Relaxed structures from a DFT study of these cases:
- Ti in place of one Ir atom 0.6 Å below the Si-terminated IrSi(011) surface; axes b < a < c
- Ti in place of one Ir atom 0.8 Å below the Si-terminated IrSi(011) surface; axes b < a < c
- Ti in place of one Ir atom 3.5 Å below the Si-terminated IrSi(011) surface; axes b < a < c

They can include metastable forms, forms that only their symmetry keeps from distorting, and reference structures, such as a clean host or a free molecule. Many lattices were held, and may come from another functional. Learned potentials proposed many of the starting structures, and made any amorphous part.

A slab (31 Ir, 32 Si and 1 Ti atoms), relaxed in rev-vdW-DF2 with the first 20 atoms held:
64
Lattice="9.0045 0 0 -2.1388 8.7468 0 0 0 24.1" pbc="T T F"
Si 1.628 0.965 5.5
Si 7.384 2.563 5.5
Si 5.061 5.339 5.5
Si 1.812 6.936 5.5
Ir 3.87 0.513 6.288
Ir 8.356 0.492 6.288
Ir 2.784 4.865 6.288
Ir 7.303 4.887 6.288
Ir 0.675 2.987 6.55
Ir 5.194 3.008 6.55
Ir -0.377 7.381 6.55
Ir 4.108 7.36 6.55
Si 6.166 0.937 7.338
Si 2.918 2.535 7.338
Si 0.594 5.311 7.338
Si 6.351 6.908 7.338
Si 2.835 0.018 8.418
Si 8.591 1.615 8.418
Si 6.268 4.391 8.418
Si 3.02 5.989 8.418
Ir -0.5 3.936 9.228
Ir 4.001 3.907 9.227
Ir -1.56 8.281 9.22
Ir 2.94 8.3 9.238
Ir 5.332 6.398 9.445
Ir 1.883 2.033 9.459
Ir 6.411 2.049 9.459
Ir 0.833 6.414 9.477
Si 5.258 8.72 10.214
Si 4.129 1.585 10.274
Si 1.812 4.343 10.292
Si -1.443 5.959 10.291
Si 4.264 5.013 11.339
Si 1.876 7.791 11.336
Si 0.831 0.616 11.351
Si 7.519 3.424 11.351
Ir 4.133 7.367 12.029
Ir 0.73 2.945 12.188
Ir 5.252 2.942 12.153
Ir -0.326 7.288 12.234
Ir 7.633 1.069 12.317
Ir 3.097 1.073 12.395
Ir 2.119 5.397 12.45
Ir 6.522 5.459 12.424
Si 5.364 0.63 13.127
Si -0.196 4.972 13.165
Si 6.414 7.77 13.196
Si 3.077 3.367 13.279
Si 3.172 6.862 14.181
Si -0.3 2.354 14.316
Si 5.437 4.042 14.334
Si -0.084 8.478 14.362
Ir 6.451 1.881 14.961
Ir 2.021 2.101 15.047
Ir 0.92 6.25 14.98
Ir 4.297 0.097 15.18
Ir 7.676 4.484 15.169
Ir 5.313 6.308 15.19
Ir 8.841 0.077 15.3
Ti 3.312 4.74 15.676
Si 4.259 2.411 15.865
Si 0.842 3.986 15.909
Si -1.279 6.774 15.878
Si 4.371 8.37 15.9

A slab (31 Ir, 32 Si and 1 Ti atoms), relaxed in rev-vdW-DF2 with the first 20 atoms held:
64
Lattice="9.0045 0 0 -2.1388 8.7468 0 0 0 24.1" pbc="T T F"
Si 1.628 0.965 5.5
Si 7.384 2.563 5.5
Si 5.061 5.339 5.5
Si 1.812 6.936 5.5
Ir 3.87 0.513 6.288
Ir 8.356 0.492 6.288
Ir 2.784 4.865 6.288
Ir 7.303 4.887 6.288
Ir 0.675 2.987 6.55
Ir 5.194 3.008 6.55
Ir -0.377 7.381 6.55
Ir 4.108 7.36 6.55
Si 6.166 0.937 7.338
Si 2.918 2.535 7.338
Si 0.594 5.311 7.338
Si 6.351 6.908 7.338
Si 2.835 0.018 8.418
Si 8.591 1.615 8.418
Si 6.268 4.391 8.418
Si 3.02 5.989 8.418
Ir -0.49 3.932 9.236
Ir 3.989 3.921 9.242
Ir -1.563 8.29 9.212
Ir 2.955 8.294 9.247
Ir 5.336 6.396 9.422
Ir 1.896 2.034 9.45
Ir 6.396 2.066 9.458
Ir 0.812 6.436 9.453
Si 5.273 8.733 10.21
Si 4.127 1.58 10.274
Si 1.802 4.373 10.303
Si -1.447 5.969 10.268
Si 7.498 3.407 11.34
Si 1.87 7.733 11.342
Si 0.843 0.578 11.36
Si 4.26 4.977 11.368
Ir 4.16 7.341 11.953
Ir 0.749 2.941 12.119
Ir 5.268 2.922 12.222
Ir 7.661 1.059 12.328
Ir -0.325 7.265 12.28
Ir 3.121 1.031 12.387
Ir 6.526 5.452 12.393
Ir 2.076 5.44 12.556
Si 5.398 0.579 13.088
Si -0.241 4.916 13.128
Si 3.039 3.312 13.198
Si 6.386 7.74 13.247
Si 3.43 6.798 14.173
Si -0.216 2.422 14.313
Si 5.622 4.111 14.381
Si -0.1 8.428 14.396
Ir 6.47 1.923 14.914
Ir 2.106 1.97 15.071
Ti 1.079 6.303 15.056
Ir 2.231 8.725 15.137
Ir 3.285 4.559 15.201
Ir 5.539 6.352 15.219
Ir 8.828 0.194 15.306
Ir -1.034 4.537 15.313
Si 4.327 2.426 15.82
Si -1.262 6.874 15.905
Si 4.431 8.387 15.914
Si 1.103 3.853 16.041

A slab (31 Ir, 32 Si and 1 Ti atoms), relaxed in rev-vdW-DF2 with the first 20 atoms held:
64
Lattice="9.0045 0 0 -2.1388 8.7468 0 0 0 24.1" pbc="T T F"
Si 1.628 0.965 5.5
Si 7.384 2.563 5.5
Si 5.061 5.339 5.5
Si 1.812 6.936 5.5
Ir 3.87 0.513 6.288
Ir 8.356 0.492 6.288
Ir 2.784 4.865 6.288
Ir 7.303 4.887 6.288
Ir 0.675 2.987 6.55
Ir 5.194 3.008 6.55
Ir -0.377 7.381 6.55
Ir 4.108 7.36 6.55
Si 6.166 0.937 7.338
Si 2.918 2.535 7.338
Si 0.594 5.311 7.338
Si 6.351 6.908 7.338
Si 2.835 0.018 8.418
Si 8.591 1.615 8.418
Si 6.268 4.391 8.418
Si 3.02 5.989 8.418
Ir -0.479 3.923 9.227
Ir 3.993 3.919 9.223
Ir -1.585 8.28 9.188
Ir 2.949 8.31 9.166
Ir 5.31 6.409 9.44
Ir 6.425 2.065 9.459
Ir 0.848 6.422 9.483
Ir 1.934 1.996 9.553
Si 4.207 1.586 10.291
Si 1.799 4.325 10.262
Si -1.437 5.954 10.272
Si 5.205 8.705 10.257
Si 0.707 0.65 11.275
Si 4.291 5.029 11.33
Si 2.007 7.866 11.345
Si 7.546 3.435 11.373
Ir -0.309 7.486 12.13
Ir 5.176 2.961 12.22
Ir 4.261 7.288 12.214
Ir 0.859 2.918 12.26
Ir 1.994 5.556 12.299
Ir 7.63 1.141 12.351
Ir 6.638 5.444 12.406
Ti 2.97 1.151 12.526
Si 5.427 0.603 13.132
Si 3.065 3.632 13.238
Si 6.491 7.781 13.188
Si -0.179 5.029 13.267
Si -0.258 2.356 14.378
Si 5.599 4.031 14.386
Si 3.17 6.665 14.354
Si -0.059 8.252 14.405
Ir 2.084 1.928 14.889
Ir 6.5 1.837 15.042
Ir 5.498 6.335 15.04
Ir 4.304 0.039 15.141
Ir 0.946 6.2 15.17
Ir 8.921 0.077 15.287
Ir 7.818 4.385 15.344
Ir 3.359 4.441 15.413
Si 4.32 2.337 15.826
Si 4.458 8.324 15.807
Si 1.07 3.916 15.914
Si -1.282 6.722 15.952
